Relaxed surfaces of Sc5Co2 (C2/c)

Miller indices refer to the conventional cell with roughly a = 14.6 Å, b = 5.9 Å, c = 6.4 Å, beta = 96.6°. A slab's termination, or an adsorbate's site, needn't be the most stable one. Unless it was free, the lattice is the bulk crystal's, which may come from another functional.

A (100) slab (8 Co and 20 Sc atoms), relaxed in r2SCAN:
28
Lattice="5.9068 0 0 0 6.3821 0 0 0 28.5614" pbc="T T F"
Sc 5.37 2.991 7.615
Sc 0.537 6.182 7.615
Co 4.801 1.233 9.033
Co 1.106 4.424 9.033
Sc 2.33 2.228 9.203
Sc 3.577 5.419 9.203
Sc 5.469 3.181 10.675
Sc 0.437 6.372 10.675
Sc 3.639 0.866 11.95
Sc 2.268 4.057 11.95
Co 1.322 1.86 12.288
Co 4.585 5.051 12.288
Sc 0.388 0.064 13.838
Sc 5.519 3.255 13.838
Sc 2.566 2.299 14.723
Sc 3.341 5.49 14.723
Co 1.631 0.503 16.273
Co 4.276 3.694 16.273
Sc 5.221 1.497 16.612
Sc 0.686 4.688 16.612
Sc 2.516 2.373 17.887
Sc 3.391 5.564 17.887
Sc 0.623 0.135 19.358
Sc 5.284 3.326 19.358
Co 4.06 1.13 19.528
Co 1.847 4.321 19.528
Sc 2.416 2.563 20.946
Sc 3.491 5.754 20.946

A (100) slab with H added as an adsorbate (16 Co, 1 H and 40 Sc atoms), relaxed in r2SCAN with the first 28 atoms held:
57
Lattice="5.9068 6.3821 0 -5.9068 6.3821 0 0 0 28.5614" pbc="T T F"
Sc -0.537 2.991 6.365
Sc -5.37 6.182 6.365
Sc 0.537 6.182 6.365
Sc -0.537 9.373 6.365
Co -1.106 1.233 7.783
Co 1.106 4.424 7.783
Co -1.106 7.615 7.783
Co 1.106 10.806 7.783
Sc -2.33 5.419 7.953
Sc 3.577 5.419 7.953
Sc -3.577 8.61 7.953
Sc 2.33 8.61 7.953
Sc -0.437 3.181 9.425
Sc -5.469 6.372 9.425
Sc 0.437 6.372 9.425
Sc -0.437 9.563 9.425
Sc -3.639 4.057 10.7
Sc 2.268 4.057 10.7
Sc -2.268 7.248 10.7
Sc 3.639 7.248 10.7
Co 1.322 1.86 11.038
Co -1.322 5.051 11.038
Co 4.585 5.051 11.038
Co 1.322 8.242 11.038
Sc -0.388 3.255 12.588
Sc -5.519 6.446 12.588
Sc 0.388 6.446 12.588
Sc -0.388 9.637 12.588
Sc 2.57 8.685 13.449
Sc -2.56 5.488 13.476
Sc 3.348 5.483 13.464
Sc -3.338 8.673 13.473
Co 1.633 6.889 14.909
Co -1.646 3.704 15.015
Co -4.283 6.874 14.988
Co -1.644 10.055 15.053
Sc -0.693 1.52 15.376
Sc 0.653 4.722 15.435
Sc -0.685 7.867 15.389
Sc 0.653 11.065 15.374
Sc -2.558 5.546 16.642
Sc 3.361 5.606 16.612
Sc -3.422 8.718 16.618
Sc 2.466 8.721 16.601
Sc -0.647 3.331 18.116
Co 1.802 4.299 18.141
Sc -5.324 6.51 18.107
Sc -0.718 9.706 18.097
Co 4.101 7.527 18.159
Co 1.724 10.662 18.193
Sc 0.533 6.529 18.341
Co -1.936 7.486 18.311
Sc -2.615 5.694 19.692
Sc 3.259 5.841 19.66
Sc 2.372 8.847 19.656
Sc -3.528 8.944 19.68
H 1.597 6.981 20.142

A (100) slab with H added as an adsorbate (16 Co, 1 H and 40 Sc atoms), relaxed in r2SCAN with the first 28 atoms held:
57
Lattice="5.9068 6.3821 0 -5.9068 6.3821 0 0 0 28.5614" pbc="T T F"
Sc -0.537 2.991 6.365
Sc -5.37 6.182 6.365
Sc 0.537 6.182 6.365
Sc -0.537 9.373 6.365
Co -1.106 1.233 7.783
Co 1.106 4.424 7.783
Co -1.106 7.615 7.783
Co 1.106 10.806 7.783
Sc -2.33 5.419 7.953
Sc 3.577 5.419 7.953
Sc -3.577 8.61 7.953
Sc 2.33 8.61 7.953
Sc -0.437 3.181 9.425
Sc -5.469 6.372 9.425
Sc 0.437 6.372 9.425
Sc -0.437 9.563 9.425
Sc -3.639 4.057 10.7
Sc 2.268 4.057 10.7
Sc -2.268 7.248 10.7
Sc 3.639 7.248 10.7
Co 1.322 1.86 11.038
Co -1.322 5.051 11.038
Co 4.585 5.051 11.038
Co 1.322 8.242 11.038
Sc -0.388 3.255 12.588
Sc -5.519 6.446 12.588
Sc 0.388 6.446 12.588
Sc -0.388 9.637 12.588
Sc -2.564 5.481 13.478
Sc 3.34 5.485 13.478
Sc -3.34 8.678 13.467
Sc 2.561 8.679 13.499
Co -1.646 3.686 15.017
Co -4.271 6.88 15.036
Co -1.628 10.078 15.014
Co 1.626 6.885 15.064
Sc 0.683 11.08 15.333
Sc -0.685 1.491 15.384
Sc 0.674 4.681 15.364
Sc -0.687 7.889 15.374
Sc 3.393 5.548 16.648
Sc -3.401 8.754 16.628
Sc -2.524 5.553 16.662
Sc 2.532 8.781 16.686
Sc -0.647 3.311 18.119
Sc -5.262 6.485 18.143
Sc 0.631 6.546 18.071
Sc -0.578 9.741 18.142
Co -1.839 7.529 18.246
Co 1.774 4.329 18.271
Co 4.09 7.475 18.283
Co -3.973 4.339 18.532
H 0.641 11.058 19.397
Sc 3.412 5.728 19.691
Sc -2.272 5.788 19.741
Sc -3.496 8.947 19.666
Sc 2.512 8.904 19.753

A (100) slab with Cl added as an adsorbate (1 Cl, 16 Co and 40 Sc atoms), relaxed in r2SCAN with the first 28 atoms held:
57
Lattice="5.9068 6.3821 0 -5.9068 6.3821 0 0 0 28.5614" pbc="T T F"
Sc -0.537 2.991 6.365
Sc -5.37 6.182 6.365
Sc 0.537 6.182 6.365
Sc -0.537 9.373 6.365
Co -1.106 1.233 7.783
Co 1.106 4.424 7.783
Co -1.106 7.615 7.783
Co 1.106 10.806 7.783
Sc -2.33 5.419 7.953
Sc 3.577 5.419 7.953
Sc -3.577 8.61 7.953
Sc 2.33 8.61 7.953
Sc -0.437 3.181 9.425
Sc -5.469 6.372 9.425
Sc 0.437 6.372 9.425
Sc -0.437 9.563 9.425
Sc -3.639 4.057 10.7
Sc 2.268 4.057 10.7
Sc -2.268 7.248 10.7
Sc 3.639 7.248 10.7
Co 1.322 1.86 11.038
Co -1.322 5.051 11.038
Co 4.585 5.051 11.038
Co 1.322 8.242 11.038
Sc -0.388 3.255 12.588
Sc -5.519 6.446 12.588
Sc 0.388 6.446 12.588
Sc -0.388 9.637 12.588
Sc -2.571 5.489 13.467
Sc 3.342 5.482 13.468
Sc -3.351 8.679 13.48
Sc 2.565 8.681 13.467
Co -1.635 3.697 14.97
Co 1.659 6.875 15.042
Co -1.625 10.071 14.991
Co -4.27 6.886 15.081
Sc 0.708 11.077 15.328
Sc -0.675 1.499 15.38
Sc 0.697 4.681 15.351
Sc -0.664 7.868 15.387
Sc -2.487 5.533 16.639
Sc 3.416 5.521 16.627
Sc 2.543 8.783 16.631
Sc -3.371 8.773 16.655
Sc -5.237 6.514 18.056
Sc 0.719 6.501 18.086
Co -1.699 7.503 18.096
Sc -0.491 9.713 18.107
Sc -0.544 3.304 18.166
Co 4.093 7.49 18.188
Co -3.973 4.346 18.327
Co 1.862 4.335 18.328
Sc 3.562 5.726 19.683
Sc -3.259 8.904 19.739
Sc 2.539 8.961 19.685
Sc -2.357 5.845 19.767
Cl -3.306 7.243 21.65

A (111) slab (12 Co and 30 Sc atoms), relaxed in r2SCAN:
42
Lattice="7.9097 0 0 -1.557 8.5556 0 0 0 26.2696" pbc="T T F"
Sc 5.593 1.404 7.59
Sc 0.572 8.111 7.581
Sc 6.009 4.635 7.847
Sc 3.908 6.875 8.735
Co -0.947 6.952 8.784
Co -0.414 2.944 8.896
Sc 2.487 2.393 9.03
Sc 1.007 5.16 9.031
Co 4.155 0.425 9.149
Co 3.88 4.593 9.333
Sc 7.666 0.636 9.748
Sc 5.328 2.719 10.341
Sc 6.188 5.776 10.724
Sc 0.9 7.86 10.658
Sc 0.395 3.213 11.497
Sc 3.037 5.168 11.613
Sc 3.784 8.319 11.771
Sc 3.152 1.887 12.568
Co 6.385 2.081 12.646
Sc 0.346 0.233 13.024
Co 5.419 6.594 13.016
Sc 0.298 5.918 13.245
Co 1.578 8.113 13.254
Co 2.17 4.07 13.624
Sc 5.403 4.264 13.702
Sc 3.213 6.388 14.498
Sc 5.517 0.983 14.657
Sc 0.249 2.938 14.772
Sc 2.366 0.376 15.545
Sc 6.097 6.847 15.611
Sc 3.226 3.432 15.929
Sc 0.889 5.515 16.522
Co 4.674 1.559 16.937
Co 4.4 5.727 17.121
Sc 7.547 0.991 17.238
Sc 6.067 3.758 17.239
Co 1.059 3.207 17.373
Co 0.034 7.754 17.486
Sc 3.089 7.832 17.534
Sc 2.545 1.517 18.422
Sc 2.961 4.747 18.68
Sc 6.425 6.596 18.689

A (111) slab with H added as an adsorbate (12 Co, 1 H and 30 Sc atoms), relaxed in r2SCAN with the first 21 atoms held:
43
Lattice="7.9097 0 0 -1.557 8.5556 0 0 0 26.2696" pbc="T T F"
Sc 5.593 1.404 6.34
Sc 0.572 8.111 6.331
Sc 6.009 4.635 6.597
Sc 3.908 6.875 7.485
Co -0.947 6.952 7.534
Co -0.414 2.944 7.646
Sc 2.487 2.393 7.78
Sc 1.007 5.16 7.781
Co 4.155 0.425 7.899
Co 3.88 4.593 8.083
Sc 7.666 0.636 8.498
Sc 5.328 2.719 9.091
Sc 0.9 7.86 9.408
Sc 6.188 5.776 9.474
Sc 0.395 3.213 10.247
Sc 3.037 5.168 10.363
Sc 3.784 8.319 10.521
Sc 3.152 1.887 11.318
Co 6.385 2.081 11.396
Sc 0.346 0.233 11.774
Co 5.419 6.594 11.766
Sc 0.305 5.925 11.987
Co 1.594 8.123 12.023
Co 2.189 4.067 12.376
Sc 5.406 4.262 12.442
Sc 3.224 6.39 13.243
Sc 5.513 0.992 13.431
Sc 0.261 2.943 13.507
Sc 2.361 0.393 14.295
Sc 6.101 6.835 14.362
Sc 3.247 3.444 14.695
Sc 0.903 5.522 15.248
Co 4.779 1.567 15.859
Co 4.413 5.735 15.873
Sc 7.565 0.987 15.969
Sc 6.092 3.761 15.985
Co 1.085 3.21 16.105
Co 0.055 7.758 16.237
Sc 3.076 7.838 16.273
H 5.848 1.8 16.996
Sc 2.511 1.522 17.169
Sc 2.944 4.78 17.422
Sc 6.464 6.579 17.435

A (111) slab with H added as an adsorbate (12 Co, 1 H and 30 Sc atoms), relaxed in r2SCAN with the first 21 atoms held:
43
Lattice="7.9097 0 0 -1.557 8.5556 0 0 0 26.2696" pbc="T T F"
Sc 5.593 1.404 6.34
Sc 0.572 8.111 6.331
Sc 6.009 4.635 6.597
Sc 3.908 6.875 7.485
Co -0.947 6.952 7.534
Co -0.414 2.944 7.646
Sc 2.487 2.393 7.78
Sc 1.007 5.16 7.781
Co 4.155 0.425 7.899
Co 3.88 4.593 8.083
Sc 7.666 0.636 8.498
Sc 5.328 2.719 9.091
Sc 0.9 7.86 9.408
Sc 6.188 5.776 9.474
Sc 0.395 3.213 10.247
Sc 3.037 5.168 10.363
Sc 3.784 8.319 10.521
Sc 3.152 1.887 11.318
Co 6.385 2.081 11.396
Sc 0.346 0.233 11.774
Co 5.419 6.594 11.766
Sc 0.304 5.912 11.978
Co 1.575 8.103 11.991
Co 2.169 4.075 12.381
Sc 5.397 4.256 12.459
Sc 3.216 6.401 13.246
Sc 5.517 0.996 13.392
Sc 0.251 2.956 13.504
Sc 2.38 0.378 14.28
Sc 6.103 6.818 14.354
Sc 3.186 3.478 14.705
Sc 0.888 5.531 15.242
Co 4.586 1.564 15.635
Co 4.408 5.735 15.885
Sc 7.522 0.961 15.956
Sc 6.079 3.71 16.06
Co 0.04 7.771 16.238
Co 0.94 3.259 16.321
Sc 3.077 7.851 16.278
Sc 2.478 1.544 17.171
H -0.276 2.672 17.192
Sc 2.9 4.794 17.428
Sc 6.427 6.601 17.426

A (111) slab with Cl added as an adsorbate (1 Cl, 12 Co and 30 Sc atoms), relaxed in r2SCAN with the first 21 atoms held:
43
Lattice="7.9097 0 0 -1.557 8.5556 0 0 0 26.2696" pbc="T T F"
Sc 5.593 1.404 6.34
Sc 0.572 8.111 6.331
Sc 6.009 4.635 6.597
Sc 3.908 6.875 7.485
Co -0.947 6.952 7.534
Co -0.414 2.944 7.646
Sc 2.487 2.393 7.78
Sc 1.007 5.16 7.781
Co 4.155 0.425 7.899
Co 3.88 4.593 8.083
Sc 7.666 0.636 8.498
Sc 5.328 2.719 9.091
Sc 0.9 7.86 9.408
Sc 6.188 5.776 9.474
Sc 0.395 3.213 10.247
Sc 3.037 5.168 10.363
Sc 3.784 8.319 10.521
Sc 3.152 1.887 11.318
Co 6.385 2.081 11.396
Sc 0.346 0.233 11.774
Co 5.419 6.594 11.766
Sc 0.294 5.919 11.989
Co 1.571 8.118 12.011
Co 2.166 4.075 12.368
Sc 5.393 4.266 12.456
Sc 3.207 6.388 13.249
Sc 5.519 0.977 13.397
Sc 0.243 2.927 13.509
Sc 2.374 0.386 14.327
Sc 6.081 6.87 14.366
Sc 3.205 3.444 14.699
Sc 0.859 5.521 15.254
Co 4.682 1.536 15.662
Sc 6.043 3.76 15.943
Co 4.385 5.697 15.893
Sc 7.569 0.996 16.004
Co 0.999 3.181 16.025
Co 0.045 7.755 16.263
Sc 3.111 7.782 16.285
Sc 2.631 1.567 17.276
Sc 6.421 6.587 17.436
Sc 2.843 4.707 17.541
Cl 3.05 3.001 19.362

A (111) slab with Cl added as an adsorbate (1 Cl, 12 Co and 30 Sc atoms), relaxed in r2SCAN with the first 21 atoms held:
43
Lattice="7.9097 0 0 -1.557 8.5556 0 0 0 26.2696" pbc="T T F"
Sc 5.593 1.404 6.34
Sc 0.572 8.111 6.331
Sc 6.009 4.635 6.597
Sc 3.908 6.875 7.485
Co -0.947 6.952 7.534
Co -0.414 2.944 7.646
Sc 2.487 2.393 7.78
Sc 1.007 5.16 7.781
Co 4.155 0.425 7.899
Co 3.88 4.593 8.083
Sc 7.666 0.636 8.498
Sc 5.328 2.719 9.091
Sc 0.9 7.86 9.408
Sc 6.188 5.776 9.474
Sc 0.395 3.213 10.247
Sc 3.037 5.168 10.363
Sc 3.784 8.319 10.521
Sc 3.152 1.887 11.318
Co 6.385 2.081 11.396
Sc 0.346 0.233 11.774
Co 5.419 6.594 11.766
Sc 0.279 5.912 11.985
Co 1.547 8.101 11.982
Co 2.12 4.066 12.346
Sc 5.394 4.276 12.459
Sc 3.194 6.402 13.25
Sc 5.567 0.96 13.408
Sc 0.222 2.907 13.536
Sc 2.383 0.335 14.304
Sc 6.098 6.874 14.372
Sc 3.164 3.429 14.611
Sc 0.875 5.512 15.225
Co 4.585 1.522 15.559
Co 4.355 5.698 15.782
Sc 6.005 3.746 15.925
Sc 7.587 0.985 16.132
Co 0.99 3.207 16.113
Co 0.13 7.712 16.271
Sc 3.246 7.837 16.449
Sc 2.616 1.541 17.114
Sc 2.885 4.778 17.357
Sc 6.449 6.606 17.465
Cl 4.97 8.462 18.417

A (100) slab with S added as an adsorbate (16 Co, 1 S and 40 Sc atoms), relaxed in r2SCAN with the first 28 atoms held:
57
Lattice="5.9068 6.3821 0 -5.9068 6.3821 0 0 0 28.5614" pbc="T T F"
Sc -0.537 2.991 6.365
Sc -5.37 6.182 6.365
Sc 0.537 6.182 6.365
Sc -0.537 9.373 6.365
Co -1.106 1.233 7.783
Co 1.106 4.424 7.783
Co -1.106 7.615 7.783
Co 1.106 10.806 7.783
Sc -2.33 5.419 7.953
Sc 3.577 5.419 7.953
Sc -3.577 8.61 7.953
Sc 2.33 8.61 7.953
Sc -0.437 3.181 9.425
Sc -5.469 6.372 9.425
Sc 0.437 6.372 9.425
Sc -0.437 9.563 9.425
Sc -3.639 4.057 10.7
Sc 2.268 4.057 10.7
Sc -2.268 7.248 10.7
Sc 3.639 7.248 10.7
Co 1.322 1.86 11.038
Co -1.322 5.051 11.038
Co 4.585 5.051 11.038
Co 1.322 8.242 11.038
Sc -0.388 3.255 12.588
Sc -5.519 6.446 12.588
Sc 0.388 6.446 12.588
Sc -0.388 9.637 12.588
Sc -3.335 8.68 13.447
Sc -2.564 5.483 13.474
Sc 3.35 5.489 13.471
Sc 2.56 8.672 13.495
Co -1.668 3.666 15.023
Co -4.268 6.871 14.976
Co 1.611 6.898 15.016
Co -1.626 10.093 14.986
Sc -0.71 7.927 15.344
Sc -0.684 1.477 15.385
Sc 0.665 4.685 15.376
Sc 0.677 11.068 15.406
Sc -2.516 5.587 16.636
Sc 3.375 5.559 16.64
Sc -3.437 8.754 16.591
Sc 2.506 8.735 16.681
Co 1.641 4.311 18.022
Sc -0.735 3.299 18.127
Sc 0.521 6.569 18.084
Sc -5.289 6.476 18.225
Sc -0.669 9.719 18.187
Co -3.908 4.306 18.307
Co 4.014 7.448 18.344
Co -1.987 7.532 18.276
Sc 2.235 2.645 19.68
Sc 3.15 5.691 19.722
Sc 2.396 8.943 19.739
Sc -2.142 5.778 19.776
S 0.53 4.81 20.079

A (100) slab with S added as an adsorbate (16 Co, 1 S and 40 Sc atoms), relaxed in r2SCAN with the first 28 atoms held:
57
Lattice="5.9068 6.3821 0 -5.9068 6.3821 0 0 0 28.5614" pbc="T T F"
Sc -0.537 2.991 6.365
Sc -5.37 6.182 6.365
Sc 0.537 6.182 6.365
Sc -0.537 9.373 6.365
Co -1.106 1.233 7.783
Co 1.106 4.424 7.783
Co -1.106 7.615 7.783
Co 1.106 10.806 7.783
Sc -2.33 5.419 7.953
Sc 3.577 5.419 7.953
Sc -3.577 8.61 7.953
Sc 2.33 8.61 7.953
Sc -0.437 3.181 9.425
Sc -5.469 6.372 9.425
Sc 0.437 6.372 9.425
Sc -0.437 9.563 9.425
Sc -3.639 4.057 10.7
Sc 2.268 4.057 10.7
Sc -2.268 7.248 10.7
Sc 3.639 7.248 10.7
Co 1.322 1.86 11.038
Co -1.322 5.051 11.038
Co 4.585 5.051 11.038
Co 1.322 8.242 11.038
Sc -0.388 3.255 12.588
Sc -5.519 6.446 12.588
Sc 0.388 6.446 12.588
Sc -0.388 9.637 12.588
Sc -2.56 5.48 13.461
Sc 3.351 5.474 13.483
Sc -3.337 8.691 13.456
Sc 2.571 8.666 13.461
Co -4.266 6.917 14.901
Co 1.628 6.853 14.994
Co -1.673 3.669 15.082
Co -1.635 10.09 15.059
Sc 0.636 4.653 15.35
Sc -0.705 1.462 15.401
Sc -0.702 7.901 15.354
Sc 0.664 11.144 15.419
Sc 3.317 5.508 16.648
Sc -2.53 5.661 16.612
Sc -3.464 8.731 16.638
Sc 2.447 8.735 16.58
Sc -0.609 9.751 18.034
Sc -0.782 3.301 18.075
Sc 0.63 6.499 18.06
Co -1.72 7.565 18.111
Co 1.91 10.685 18.085
Co 1.664 4.294 18.242
Co 3.836 7.457 18.25
Sc -5.406 6.534 18.439
Sc 2.315 8.965 19.645
Sc 3.276 5.716 19.719
Sc -2.507 5.88 19.699
Sc -3.424 8.911 19.72
S -4.47 6.942 20.81

A (100) slab with S added as an adsorbate (16 Co, 1 S and 40 Sc atoms), relaxed in r2SCAN with the first 28 atoms held:
57
Lattice="5.9068 6.3821 0 -5.9068 6.3821 0 0 0 28.5614" pbc="T T F"
Sc -0.537 2.991 6.365
Sc -5.37 6.182 6.365
Sc 0.537 6.182 6.365
Sc -0.537 9.373 6.365
Co -1.106 1.233 7.783
Co 1.106 4.424 7.783
Co -1.106 7.615 7.783
Co 1.106 10.806 7.783
Sc -2.33 5.419 7.953
Sc 3.577 5.419 7.953
Sc -3.577 8.61 7.953
Sc 2.33 8.61 7.953
Sc -0.437 3.181 9.425
Sc -5.469 6.372 9.425
Sc 0.437 6.372 9.425
Sc -0.437 9.563 9.425
Sc -3.639 4.057 10.7
Sc 2.268 4.057 10.7
Sc -2.268 7.248 10.7
Sc 3.639 7.248 10.7
Co 1.322 1.86 11.038
Co -1.322 5.051 11.038
Co 4.585 5.051 11.038
Co 1.322 8.242 11.038
Sc -0.388 3.255 12.588
Sc -5.519 6.446 12.588
Sc 0.388 6.446 12.588
Sc -0.388 9.637 12.588
Sc -2.565 5.485 13.492
Sc 3.342 5.491 13.459
Sc -3.339 8.67 13.472
Sc 2.563 8.68 13.467
Co -1.624 3.715 15.038
Co -4.28 6.869 15.033
Co 1.635 6.895 14.975
Co -1.637 10.056 15.017
Sc -0.692 1.525 15.353
Sc 0.705 4.718 15.361
Sc -0.682 7.856 15.385
Sc 0.679 11.047 15.367
Sc 3.427 5.585 16.612
Sc -3.4 8.762 16.625
Sc 2.498 8.752 16.641
Sc -2.532 5.562 16.673
Sc -0.605 3.36 18.096
Sc -5.262 6.511 18.087
Co 1.959 4.324 18.241
Sc 0.672 6.514 18.178
Co 4.039 7.508 18.236
Sc -0.657 9.66 18.163
Co -1.971 7.495 18.308
Co 1.819 10.67 18.308
Sc -2.469 5.775 19.72
Sc 3.635 5.762 19.721
Sc 2.546 8.927 19.73
Sc 2.103 2.574 19.757
S -0.407 1.6 20.043

A (100) slab (16 Co and 40 Sc atoms), relaxed in r2SCAN with the first 28 atoms held:
56
Lattice="5.9068 6.3821 0 -5.9068 6.3821 0 0 0 28.5614" pbc="T T F"
Sc -0.537 2.991 6.365
Sc -5.37 6.182 6.365
Sc 0.537 6.182 6.365
Sc -0.537 9.373 6.365
Co -1.106 1.233 7.783
Co 1.106 4.424 7.783
Co -1.106 7.615 7.783
Co 1.106 10.806 7.783
Sc -2.33 5.419 7.953
Sc 3.577 5.419 7.953
Sc -3.577 8.61 7.953
Sc 2.33 8.61 7.953
Sc -0.437 3.181 9.425
Sc -5.469 6.372 9.425
Sc 0.437 6.372 9.425
Sc -0.437 9.563 9.425
Sc -3.639 4.057 10.7
Sc 2.268 4.057 10.7
Sc -2.268 7.248 10.7
Sc 3.639 7.248 10.7
Co 1.322 1.86 11.038
Co -1.322 5.051 11.038
Co 4.585 5.051 11.038
Co 1.322 8.242 11.038
Sc -0.388 3.255 12.588
Sc -5.519 6.446 12.588
Sc 0.388 6.446 12.588
Sc -0.388 9.637 12.588
Sc -2.563 5.49 13.472
Sc 3.344 5.488 13.474
Sc -3.343 8.68 13.473
Sc 2.565 8.679 13.469
Co -1.633 3.693 15.032
Co -4.274 6.886 15.021
Co 1.629 6.885 15.02
Co -1.631 10.076 15.035
Sc -0.689 1.492 15.357
Sc 0.683 4.685 15.361
Sc -0.693 7.877 15.353
Sc 0.688 11.071 15.36
Sc -2.516 5.57 16.638
Sc 3.384 5.565 16.638
Sc -3.395 8.751 16.64
Sc 2.511 8.75 16.63
Sc -0.636 3.321 18.098
Sc -5.291 6.515 18.112
Sc 0.616 6.517 18.107
Sc -0.633 9.713 18.094
Co 1.834 4.32 18.272
Co -1.847 7.518 18.295
Co 4.05 7.509 18.281
Co 1.849 10.7 18.266
Sc -2.416 5.76 19.696
Sc 3.472 5.754 19.696
Sc -3.5 8.947 19.7
Sc 2.401 8.944 19.688

A (111) slab with S added as an adsorbate (12 Co, 1 S and 30 Sc atoms), relaxed in r2SCAN with the first 21 atoms held:
43
Lattice="7.9097 0 0 -1.557 8.5556 0 0 0 26.2696" pbc="T T F"
Sc 5.593 1.404 6.34
Sc 0.572 8.111 6.331
Sc 6.009 4.635 6.597
Sc 3.908 6.875 7.485
Co -0.947 6.952 7.534
Co -0.414 2.944 7.646
Sc 2.487 2.393 7.78
Sc 1.007 5.16 7.781
Co 4.155 0.425 7.899
Co 3.88 4.593 8.083
Sc 7.666 0.636 8.498
Sc 5.328 2.719 9.091
Sc 0.9 7.86 9.408
Sc 6.188 5.776 9.474
Sc 0.395 3.213 10.247
Sc 3.037 5.168 10.363
Sc 3.784 8.319 10.521
Sc 3.152 1.887 11.318
Co 6.385 2.081 11.396
Sc 0.346 0.233 11.774
Co 5.419 6.594 11.766
Sc 0.298 5.91 12.007
Co 1.565 8.104 11.974
Co 2.181 4.07 12.375
Sc 5.385 4.265 12.465
Sc 3.204 6.394 13.274
Sc 5.537 0.975 13.387
Sc 0.262 2.939 13.505
Sc 2.397 0.374 14.278
Sc 6.128 6.838 14.379
Sc 3.221 3.428 14.723
Sc 0.905 5.467 15.358
Co 4.645 1.5 15.636
Co 4.436 5.655 15.892
Sc 7.567 0.981 15.97
Sc 6.084 3.725 15.98
Co 1.066 3.151 16.104
Co -0.017 7.775 16.214
Sc 3.183 7.729 16.338
Sc 2.616 1.435 17.197
Sc 2.902 4.791 17.547
Sc 6.441 6.521 17.471
S 1.306 6.864 17.861

A (111) slab with S added as an adsorbate (12 Co, 1 S and 30 Sc atoms), relaxed in r2SCAN with the first 21 atoms held:
43
Lattice="7.9097 0 0 -1.557 8.5556 0 0 0 26.2696" pbc="T T F"
Sc 5.593 1.404 6.34
Sc 0.572 8.111 6.331
Sc 6.009 4.635 6.597
Sc 3.908 6.875 7.485
Co -0.947 6.952 7.534
Co -0.414 2.944 7.646
Sc 2.487 2.393 7.78
Sc 1.007 5.16 7.781
Co 4.155 0.425 7.899
Co 3.88 4.593 8.083
Sc 7.666 0.636 8.498
Sc 5.328 2.719 9.091
Sc 0.9 7.86 9.408
Sc 6.188 5.776 9.474
Sc 0.395 3.213 10.247
Sc 3.037 5.168 10.363
Sc 3.784 8.319 10.521
Sc 3.152 1.887 11.318
Co 6.385 2.081 11.396
Sc 0.346 0.233 11.774
Co 5.419 6.594 11.766
Sc 0.27 5.922 11.969
Co 1.553 8.102 11.973
Co 2.095 4.084 12.368
Sc 5.389 4.261 12.51
Sc 3.185 6.405 13.238
Sc 5.566 0.949 13.344
Sc 0.181 2.906 13.565
Sc 2.38 0.399 14.297
Sc 6.057 6.899 14.389
Sc 3.151 3.483 14.633
Sc 0.797 5.516 15.181
Co 4.616 1.571 15.458
Co 4.402 5.695 15.88
Sc 7.636 1 16.125
Co 1.027 3.257 16.149
Sc 5.953 3.653 16.173
Co 0.152 7.762 16.303
Sc 3.161 7.809 16.324
Sc 2.783 1.597 17.168
Sc 2.721 4.884 17.393
Sc 6.614 6.538 17.439
S 5.491 1.408 17.595

A (111) slab with S added as an adsorbate (12 Co, 1 S and 30 Sc atoms), relaxed in r2SCAN with the first 21 atoms held:
43
Lattice="7.9097 0 0 -1.557 8.5556 0 0 0 26.2696" pbc="T T F"
Sc 5.593 1.404 6.34
Sc 0.572 8.111 6.331
Sc 6.009 4.635 6.597
Sc 3.908 6.875 7.485
Co -0.947 6.952 7.534
Co -0.414 2.944 7.646
Sc 2.487 2.393 7.78
Sc 1.007 5.16 7.781
Co 4.155 0.425 7.899
Co 3.88 4.593 8.083
Sc 7.666 0.636 8.498
Sc 5.328 2.719 9.091
Sc 0.9 7.86 9.408
Sc 6.188 5.776 9.474
Sc 0.395 3.213 10.247
Sc 3.037 5.168 10.363
Sc 3.784 8.319 10.521
Sc 3.152 1.887 11.318
Co 6.385 2.081 11.396
Sc 0.346 0.233 11.774
Co 5.419 6.594 11.766
Sc 0.313 5.922 12.007
Co 1.589 8.12 12.014
Co 2.198 4.06 12.372
Sc 5.389 4.256 12.417
Sc 3.218 6.391 13.25
Sc 5.491 0.966 13.431
Sc 0.233 2.956 13.516
Sc 2.371 0.392 14.309
Sc 6.125 6.823 14.343
Sc 3.234 3.419 14.654
Sc 0.945 5.501 15.355
Co 4.594 1.607 15.828
Co 4.38 5.772 15.83
Sc 7.519 0.967 15.931
Co 0.993 3.161 16.055
Sc 6.094 3.767 16.059
Co 0.005 7.767 16.21
Sc 3.024 7.858 16.309
Sc 2.398 1.523 17.274
Sc 6.404 6.639 17.422
Sc 3.23 4.617 17.484
S 4.674 2.575 17.914

A (111) slab with CO added as an adsorbate (1 C, 12 Co, 1 O and 30 Sc atoms), relaxed in r2SCAN with the first 21 atoms held:
44
Lattice="7.9097 0 0 -1.557 8.5556 0 0 0 26.2696" pbc="T T F"
Sc 5.593 1.404 6.34
Sc 0.572 8.111 6.331
Sc 6.009 4.635 6.597
Sc 3.908 6.875 7.485
Co -0.947 6.952 7.534
Co -0.414 2.944 7.646
Sc 2.487 2.393 7.78
Sc 1.007 5.16 7.781
Co 4.155 0.425 7.899
Co 3.88 4.593 8.083
Sc 7.666 0.636 8.498
Sc 5.328 2.719 9.091
Sc 0.9 7.86 9.408
Sc 6.188 5.776 9.474
Sc 0.395 3.213 10.247
Sc 3.037 5.168 10.363
Sc 3.784 8.319 10.521
Sc 3.152 1.887 11.318
Co 6.385 2.081 11.396
Sc 0.346 0.233 11.774
Co 5.419 6.594 11.766
Sc 0.266 5.919 11.937
Co 1.541 8.11 11.981
Co 2.098 4.077 12.373
Sc 5.409 4.285 12.513
Sc 3.182 6.393 13.224
Sc 5.567 0.994 13.393
Sc 0.226 2.883 13.535
Sc 2.381 0.447 14.295
Sc 5.987 6.921 14.408
Sc 3.161 3.499 14.703
Sc 0.784 5.583 15.07
Co 4.766 1.512 15.592
Co 4.191 5.66 15.848
Sc 6.005 3.802 16.031
Sc 7.663 0.973 16.122
Co 0.992 3.049 16.135
Sc 3.164 7.723 16.247
Co 0.296 7.761 16.236
C 0.083 4.435 17.013
Sc 2.818 1.57 17.128
Sc 2.193 5.007 17.605
Sc -0.974 6.337 17.561
O 0.318 4.948 18.379
